Relaxed structures from a DFT study of Be on Ga's site at the perfect screw dislocation in GaP (F-43m)

They can include metastable forms and reference structures, such as a clean host or a free molecule. Learned potentials proposed many of the starting structures, and made any amorphous part.

The defect in the dipole's cell (BeGa287P288, charge +1), relaxed in r2SCAN:
576
Lattice="20.4179 -18.8984 1.9269 19.8643 18.8984 -1.9277 0 0 15.4207" pbc="T T T"
Ga 28.949 9.833 -0.954
P 13.309 8.985 -0.714
P 26.707 9.093 -0.745
Ga 13.304 6.625 -0.644
Ga 15.531 9.794 -0.574
Ga 22.228 9.871 -0.552
Ga 24.449 13.036 -0.584
P 17.792 5.892 -0.481
P 24.478 5.949 -0.545
Ga 20.011 6.703 -0.468
P 20.004 9.062 -0.511
P 15.529 12.156 -0.544
P 22.222 12.231 -0.493
Ga 17.751 12.961 -0.457
Ga 17.818 3.535 -0.337
P 17.73 15.319 -0.316
Ga 19.942 16.139 -0.289
Ga 15.792 0.367 -0.036
Ga 22.304 0.424 -0.027
Ga 39.155 0.387 0.008
P 19.867 18.493 -0.037
Ga 5.563 0.456 0.095
Ga 28.861 0.512 0.222
P 24.697 -3.524 0.397
Ga 13.578 -2.843 0.369
P 5.475 2.803 0.369
Ga 34.597 3.471 0.389
Ga 26.917 -2.716 0.497
P 32.374 2.629 0.534
Ga 7.7 3.55 0.61
Ga 11.352 -6.055 0.736
P 11.396 -3.737 0.659
P 7.701 5.921 0.716
P 29.226 -6.689 0.83
Ga 30.089 6.682 0.836
P 30.087 9.044 0.925
Ga 9.932 6.664 1.034
P 9.939 9.031 0.959
P 9.091 -6.706 1.062
P 27.833 5.996 1.14
Ga 31.453 -5.933 1.16
P 31.448 -3.544 1.248
Ga 27.836 3.665 1.197
Ga 12.18 9.774 1.172
Ga 25.586 9.892 1.22
P 12.237 2.678 1.298
P 14.436 5.859 1.329
P 25.591 12.254 1.296
Ga 6.767 -2.665 1.447
Ga 16.659 6.663 1.424
Ga 23.355 6.738 1.388
P 16.653 9.025 1.373
P 23.357 9.096 1.359
Ga 18.877 9.83 1.419
Ga 14.408 12.931 1.376
P 4.554 -3.5 1.513
Ga 33.69 -2.812 1.516
P 10.305 -0.554 1.503
P 25.631 2.8 1.517
Ga 14.45 3.496 1.473
P 21.136 5.925 1.468
P 18.867 12.189 1.467
Ga 21.089 12.998 1.46
P 18.943 2.744 1.628
Ga 21.151 3.567 1.609
P 21.056 15.355 1.613
P 33.574 -0.459 1.802
Ga 12.442 0.353 1.848
P 23.417 -0.38 1.934
Ga 2.196 0.419 1.922
Ga 19.019 0.392 1.916
Ga 25.595 0.436 1.862
Ga 35.809 0.359 1.913
P 16.82 -0.434 1.959
P 6.685 -0.327 2.003
P 19.229 -16.156 2.19
Ga 21.443 -15.339 2.211
P 21.334 -3.548 2.214
Ga 16.885 -2.791 2.197
P 21.417 -12.979 2.347
P 14.674 -3.605 2.317
Ga 23.544 -2.73 2.259
P 35.743 2.707 2.27
Ga 4.362 3.582 2.309
Ga 16.941 -12.249 2.386
Ga 23.639 -12.177 2.424
P 16.933 -9.886 2.441
Ga 19.157 -9.079 2.397
P 19.146 -6.717 2.353
Ga 14.685 -5.964 2.442
Ga 21.366 -5.909 2.362
P 14.714 -13.058 2.475
P 23.636 -9.813 2.456
P 25.864 -6.647 2.521
P 28.129 -3.491 2.542
Ga 10.199 -2.802 2.496
Ga 12.462 -9.109 2.641
Ga 25.861 -9.012 2.589
P 8.825 2.882 2.625
Ga 31.241 3.507 2.573
P 12.463 -6.754 2.661
Ga 28.103 -5.874 2.697
P 31.231 5.873 2.698
Ga 28.902 0.573 2.814
Ga 8.744 0.561 2.896
Ga 28.955 9.858 2.901
Ga 7.966 -5.863 3.049
P 11.078 5.869 3.028
P 32.605 -6.768 3.085
P 28.981 2.894 3.079
Ga 11.076 3.496 3.124
Ga 26.701 6.764 3.101
P 26.712 9.115 3.118
P 7.989 -3.487 3.214
Ga 30.356 -2.839 3.218
Ga 13.306 6.649 3.218
P 13.298 9.017 3.151
P 24.483 5.96 3.306
P 20.004 9.055 3.344
Ga 15.527 9.803 3.286
Ga 22.227 9.864 3.303
P 15.519 12.166 3.323
Ga 24.449 13.025 3.269
P 34.817 -3.607 3.432
Ga 24.489 3.604 3.42
P 17.786 5.882 3.375
Ga 20.007 6.696 3.387
P 22.223 12.223 3.36
Ga 17.743 12.968 3.403
Ga 3.407 -2.725 3.501
P 15.587 2.704 3.46
Ga 17.805 3.522 3.519
P 17.713 15.328 3.549
Ga 37.031 -2.792 3.554
P 22.284 2.783 3.552
Ga 19.928 16.145 3.574
P 3.261 -0.38 3.833
P 36.968 -0.435 3.797
P 26.859 -0.319 3.781
Ga 15.63 0.358 3.828
Ga 22.34 0.431 3.83
Ga 39.174 0.387 3.846
P 19.839 18.498 3.843
P 13.385 -0.458 3.923
P 20.154 -0.404 3.862
Ga 5.444 0.424 3.917
Ga 32.648 0.36 3.857
P 22.565 -16.124 4.118
Ga 18.101 -15.378 4.147
P 18.013 -3.579 4.137
Ga 20.222 -2.76 4.115
P 30.513 -0.571 4.124
P 24.7 -3.502 4.241
Ga 13.527 -2.808 4.224
P 5.486 2.795 4.227
P 18.071 -13.016 4.293
Ga 20.295 -12.207 4.283
P 20.284 -9.844 4.327
P 22.501 -6.674 4.313
Ga 18.033 -5.939 4.275
Ga 26.91 -2.67 4.312
Ga 34.628 3.504 4.256
P 24.759 -12.957 4.359
Ga 13.603 -12.262 4.443
Ga 15.82 -9.106 4.384
Ga 22.509 -9.04 4.368
P 15.814 -6.747 4.355
Ga 24.726 -5.871 4.404
P 32.408 2.683 4.393
Ga 26.984 -12.173 4.532
P 13.596 -9.907 4.521
P 26.984 -9.813 4.539
P 11.281 -3.509 4.496
Ga 7.689 3.669 4.507
Ga 11.303 -5.902 4.584
P 7.684 6.001 4.585
P 29.229 -6.706 4.681
Ga 30.091 6.689 4.682
Ga 29.22 -9.069 4.76
P 9.94 9.048 4.816
P 30.087 9.048 4.775
P 9.084 -6.675 4.923
Ga 9.936 6.682 4.888
Ga 31.491 -6.063 5.005
Ga 27.808 3.654 5.017
P 27.839 5.99 4.994
P 31.536 -3.74 5.077
Ga 12.176 9.793 5.06
Ga 25.581 9.887 5.083
P 12.225 2.63 5.183
P 14.431 5.841 5.182
Ga 23.354 6.734 5.241
P 16.654 9.019 5.225
P 23.354 9.09 5.216
P 25.578 12.243 5.16
Ga 6.787 -2.702 5.276
Ga 14.443 3.471 5.337
P 21.136 5.924 5.322
Ga 16.655 6.655 5.279
Ga 18.878 9.828 5.272
P 18.873 12.189 5.317
Ga 14.401 12.942 5.251
Ga 21.096 13.001 5.311
P 4.563 -3.516 5.362
Ga 33.724 -2.847 5.38
P 25.617 2.831 5.364
Ga 8.716 0.519 5.514
P 18.945 2.744 5.477
Ga 21.152 3.568 5.455
P 21.069 15.36 5.46
Ga 25.675 0.486 5.643
P 33.778 -0.486 5.701
Ga 19.021 0.391 5.737
P 6.578 -0.376 5.791
P 16.826 -0.439 5.754
P 23.49 -0.368 5.785
Ga 2.186 0.419 5.812
Ga 35.94 0.36 5.791
Ga 12.352 0.317 5.918
P 19.229 -16.158 6.043
Ga 16.881 -2.793 6.037
Ga 21.443 -15.344 6.063
P 14.671 -3.61 6.14
P 21.355 -3.536 6.078
Ga 23.572 -2.723 6.119
P 35.764 2.705 6.126
P 21.419 -12.983 6.202
Ga 16.953 -12.236 6.244
P 19.156 -6.707 6.213
Ga 21.379 -5.9 6.221
Ga 4.357 3.582 6.15
P 14.727 -13.036 6.339
Ga 23.641 -12.179 6.28
P 16.941 -9.874 6.301
P 23.632 -9.817 6.31
Ga 19.165 -9.07 6.256
Ga 14.685 -5.969 6.282
Ga 25.86 -9.032 6.439
P 25.852 -6.666 6.369
P 28.08 -3.528 6.362
P 30.489 -0.595 6.384
P 8.821 2.758 6.414
Ga 31.265 3.519 6.42
Ga 12.462 -9.107 6.462
P 12.457 -6.75 6.457
Ga 28.083 -5.899 6.541
Ga 10.198 -2.896 6.565
P 31.218 5.878 6.552
Ga 28.951 9.833 6.762
Ga 7.947 -5.878 6.92
Ga 30.318 -2.918 6.872
P 10.291 -0.572 6.91
P 28.967 2.897 6.92
P 11.065 5.865 6.877
P 32.592 -6.744 6.998
Ga 28.667 0.639 7.022
Ga 11.037 3.497 6.952
Ga 26.702 6.746 6.963
P 13.309 8.987 6.998
P 26.709 9.095 6.976
P 7.95 -3.516 7.102
Ga 13.304 6.627 7.068
Ga 15.532 9.793 7.139
Ga 24.451 13.033 7.13
P 17.794 5.892 7.23
P 24.48 5.956 7.164
Ga 20.013 6.703 7.242
P 20.006 9.061 7.2
Ga 22.23 9.869 7.16
P 15.53 12.154 7.173
P 22.224 12.229 7.218
P 34.794 -3.596 7.333
Ga 3.421 -2.717 7.349
P 15.613 2.709 7.32
Ga 24.474 3.606 7.285
Ga 17.751 12.962 7.254
Ga 37.011 -2.788 7.427
P 22.274 2.78 7.405
Ga 17.82 3.535 7.373
P 17.727 15.319 7.396
Ga 19.94 16.138 7.422
Ga 32.559 0.325 7.591
P 3.347 -0.369 7.691
P 20.139 -0.399 7.707
P 26.755 -0.379 7.727
P 36.935 -0.438 7.73
Ga 15.79 0.367 7.675
Ga 22.345 0.428 7.673
Ga 39.139 0.384 7.738
P 19.868 18.492 7.678
P 13.642 -0.486 7.759
Ga 5.564 0.456 7.806
P 22.557 -16.122 7.979
Ga 18.111 -15.37 8.006
P 18 -3.572 7.989
Ga 20.214 -2.756 7.966
P 18.078 -13.012 8.148
Ga 20.299 -12.205 8.138
Ga 18.026 -5.934 8.13
P 24.72 -3.508 8.108
Ga 13.578 -2.843 8.08
P 5.475 2.803 8.081
Ga 34.606 3.472 8.106
P 24.761 -12.954 8.217
P 20.289 -9.843 8.182
Ga 15.812 -9.1 8.241
Ga 22.513 -9.039 8.225
P 15.802 -6.738 8.211
P 22.507 -6.674 8.171
Ga 26.96 -2.74 8.218
P 32.368 2.641 8.235
Ga 13.596 -12.245 8.302
Ga 24.734 -5.878 8.263
Ga 7.7 3.552 8.321
Ga 26.981 -12.151 8.417
P 13.578 -9.881 8.375
P 26.986 -9.793 8.408
Ga 11.353 -6.055 8.447
P 11.396 -3.736 8.371
P 7.701 5.924 8.425
P 29.221 -6.673 8.537
Ga 29.227 -9.049 8.621
Ga 30.097 6.665 8.56
P 30.086 9.03 8.639
Ga 9.932 6.669 8.743
P 9.938 9.037 8.666
P 9.092 -6.706 8.775
Ga 31.437 -5.885 8.866
Ga 27.783 3.623 8.917
P 27.842 5.961 8.856
Ga 12.176 9.789 8.876
Ga 25.589 9.885 8.941
P 31.408 -3.477 8.954
P 12.238 2.678 9.008
P 14.437 5.858 9.038
P 25.592 12.249 9.012
Ga 16.66 6.662 9.135
Ga 23.355 6.735 9.102
P 16.655 9.023 9.083
P 23.358 9.093 9.072
Ga 18.878 9.829 9.129
Ga 14.403 12.949 9.083
P 4.556 -3.502 9.224
Ga 6.769 -2.665 9.158
Ga 33.658 -2.745 9.245
P 10.304 -0.555 9.214
P 25.594 2.822 9.23
Ga 14.451 3.496 9.183
P 21.137 5.923 9.179
P 18.869 12.188 9.176
Ga 21.09 12.997 9.169
P 18.945 2.743 9.336
Ga 21.153 3.566 9.317
P 21.059 15.354 9.321
P 23.458 -0.377 9.646
Ga 2.196 0.419 9.633
Ga 12.441 0.353 9.558
Ga 19.026 0.391 9.617
Ga 25.626 0.495 9.59
P 16.824 -0.434 9.665
P 33.427 -0.428 9.664
P 6.688 -0.327 9.713
Ga 35.701 0.345 9.656
P 19.221 -16.158 9.908
Ga 21.438 -15.34 9.925
P 21.346 -3.543 9.926
Ga 16.886 -2.792 9.905
P 14.674 -3.607 10.027
Ga 23.561 -2.732 9.974
P 35.716 2.699 9.997
Ga 4.361 3.582 10.02
P 21.415 -12.98 10.06
Ga 16.942 -12.25 10.098
Ga 23.638 -12.176 10.136
Ga 19.159 -9.078 10.108
P 19.15 -6.715 10.063
Ga 21.372 -5.907 10.073
P 14.712 -13.058 10.185
P 16.934 -9.886 10.151
P 23.637 -9.81 10.168
P 25.868 -6.639 10.235
Ga 14.684 -5.967 10.152
Ga 10.198 -2.803 10.207
Ga 25.863 -9.007 10.3
P 28.132 -3.474 10.283
P 8.826 2.883 10.334
Ga 31.288 3.451 10.341
Ga 12.462 -9.115 10.354
P 12.461 -6.759 10.372
Ga 28.11 -5.868 10.416
P 31.226 5.83 10.417
Ga 8.745 0.561 10.606
Ga 28.955 9.845 10.616
P 11.079 5.87 10.736
P 32.598 -6.748 10.783
Ga 7.966 -5.866 10.763
P 28.986 2.846 10.775
Ga 11.077 3.497 10.833
Ga 26.71 6.727 10.83
P 26.716 9.087 10.833
P 7.989 -3.49 10.926
Ga 13.305 6.652 10.923
P 13.298 9.02 10.852
Ga 30.346 -2.769 10.976
P 24.481 5.956 11.024
Ga 15.527 9.805 10.992
Ga 22.226 9.863 11.015
P 15.519 12.167 11.022
Ga 24.448 13.026 10.979
P 34.803 -3.593 11.137
P 17.786 5.88 11.085
Ga 20.006 6.695 11.098
P 20.003 9.054 11.055
P 22.222 12.222 11.071
Ga 17.743 12.97 11.109
Ga 3.408 -2.725 11.21
P 15.588 2.702 11.169
Ga 17.806 3.52 11.229
Ga 24.475 3.606 11.169
P 17.715 15.329 11.249
Ga 37.019 -2.784 11.261
P 22.276 2.778 11.265
Ga 19.93 16.145 11.279
P 3.266 -0.38 11.54
P 36.951 -0.431 11.499
Ga 15.63 0.357 11.534
Ga 22.338 0.425 11.537
Ga 39.157 0.386 11.549
Ga 28.76 0.681 11.481
P 19.846 18.499 11.538
P 13.385 -0.46 11.632
P 20.152 -0.407 11.562
P 26.73 -0.368 11.582
Ga 5.447 0.424 11.626
Be 32.575 0.384 11.674
P 22.564 -16.125 11.829
P 18.009 -3.583 11.845
Ga 20.219 -2.764 11.823
Ga 18.077 -15.388 11.863
Ga 13.526 -2.811 11.933
P 5.487 2.795 11.936
P 18.062 -13.024 12.006
Ga 20.287 -12.213 11.995
P 20.28 -9.849 12.038
P 22.496 -6.68 12.026
Ga 18.03 -5.944 11.985
P 24.689 -3.512 11.969
Ga 34.564 3.47 11.986
P 24.759 -12.957 12.069
Ga 15.814 -9.115 12.096
Ga 22.506 -9.045 12.079
P 15.81 -6.754 12.065
Ga 24.721 -5.882 12.122
Ga 26.914 -2.738 12.091
P 30.616 -0.519 12.082
P 32.388 2.556 12.147
Ga 13.596 -12.28 12.163
Ga 26.984 -12.172 12.242
P 13.59 -9.921 12.232
P 26.985 -9.812 12.25
P 11.28 -3.513 12.206
Ga 7.69 3.669 12.216
Ga 11.302 -5.908 12.296
P 7.685 6 12.294
P 29.232 -6.703 12.396
Ga 30.094 6.659 12.407
Ga 29.221 -9.068 12.471
P 9.942 9.046 12.525
P 30.083 9.025 12.486
P 9.083 -6.684 12.634
Ga 9.937 6.68 12.597
Ga 31.493 -6.047 12.708
P 27.85 5.924 12.719
P 31.547 -3.724 12.792
Ga 27.816 3.571 12.844
Ga 12.179 9.79 12.763
Ga 25.58 9.884 12.788
P 12.225 2.63 12.892
P 14.43 5.841 12.889
P 16.652 9.019 12.932
P 23.353 9.089 12.927
P 25.577 12.241 12.867
Ga 14.405 12.945 12.947
Ga 6.787 -2.702 12.986
Ga 14.444 3.471 13.046
P 21.133 5.922 13.033
Ga 16.654 6.655 12.988
Ga 23.351 6.732 12.96
Ga 18.876 9.829 12.981
P 18.871 12.19 13.025
Ga 21.094 13.002 13.021
P 4.562 -3.515 13.072
Ga 33.724 -2.774 13.076
P 25.598 2.801 13.096
Ga 8.717 0.519 13.224
P 18.942 2.742 13.188
Ga 21.15 3.565 13.174
P 21.068 15.361 13.168
P 33.722 -0.415 13.288
Ga 19.016 0.388 13.441
P 6.579 -0.376 13.501
P 16.822 -0.442 13.46
P 23.43 -0.381 13.508
Ga 2.19 0.42 13.516
Ga 35.891 0.355 13.482
Ga 25.606 0.463 13.472
Ga 12.353 0.317 13.627
Ga 16.877 -2.796 13.745
P 19.221 -16.16 13.753
Ga 21.436 -15.347 13.772
P 14.667 -3.615 13.849
P 21.336 -3.548 13.789
Ga 23.546 -2.733 13.841
P 35.757 2.703 13.838
P 21.415 -12.986 13.912
P 19.147 -6.717 13.924
Ga 21.368 -5.91 13.933
Ga 4.358 3.581 13.858
Ga 16.936 -12.25 13.957
Ga 23.638 -12.182 13.99
P 16.932 -9.886 14.012
P 23.63 -9.821 14.021
Ga 19.156 -9.079 13.966
Ga 14.681 -5.974 13.992
P 14.712 -13.059 14.056
P 25.852 -6.672 14.085
P 28.097 -3.54 14.109
P 8.821 2.758 14.124
Ga 31.228 3.472 14.139
Ga 12.457 -9.119 14.175
Ga 25.858 -9.037 14.15
P 12.453 -6.759 14.167
Ga 28.085 -5.907 14.26
Ga 10.198 -2.897 14.275
P 30.484 -0.616 14.342
P 31.214 5.847 14.274
Ga 7.946 -5.879 14.628
Ga 30.357 -2.938 14.621
P 10.292 -0.573 14.619
P 11.065 5.864 14.587
P 32.598 -6.749 14.696
P 28.984 2.743 14.707
Ga 11.038 3.496 14.662
Ga 26.7 6.742 14.666
P 7.949 -3.517 14.811
P 34.808 -3.593 15.008
P 15.612 2.71 15.03
Ga 24.481 3.595 15.028
Ga 37.023 -2.789 15.13
Ga 3.42 -2.715 15.058
P 22.272 2.777 15.121
Ga 32.561 0.314 15.226
P 3.345 -0.367 15.399
P 20.108 -0.404 15.42
P 26.716 -0.384 15.412
P 36.96 -0.437 15.397
P 13.643 -0.487 15.468
P 22.558 -16.122 15.685
Ga 18.1 -15.373 15.716
P 17.99 -3.577 15.7
Ga 20.2 -2.76 15.678
Ga 20.295 -12.209 15.847
Ga 18.019 -5.939 15.84
P 18.074 -13.015 15.858
P 24.761 -12.956 15.926
P 20.284 -9.848 15.892
Ga 22.507 -9.046 15.934
P 15.797 -6.743 15.921
P 22.497 -6.684 15.881
Ga 13.581 -12.258 16.014
Ga 15.805 -9.106 15.951
Ga 24.722 -5.887 15.973
Ga 26.981 -12.155 16.127
P 13.573 -9.889 16.088
P 26.985 -9.798 16.119
Ga 29.227 -9.06 16.332
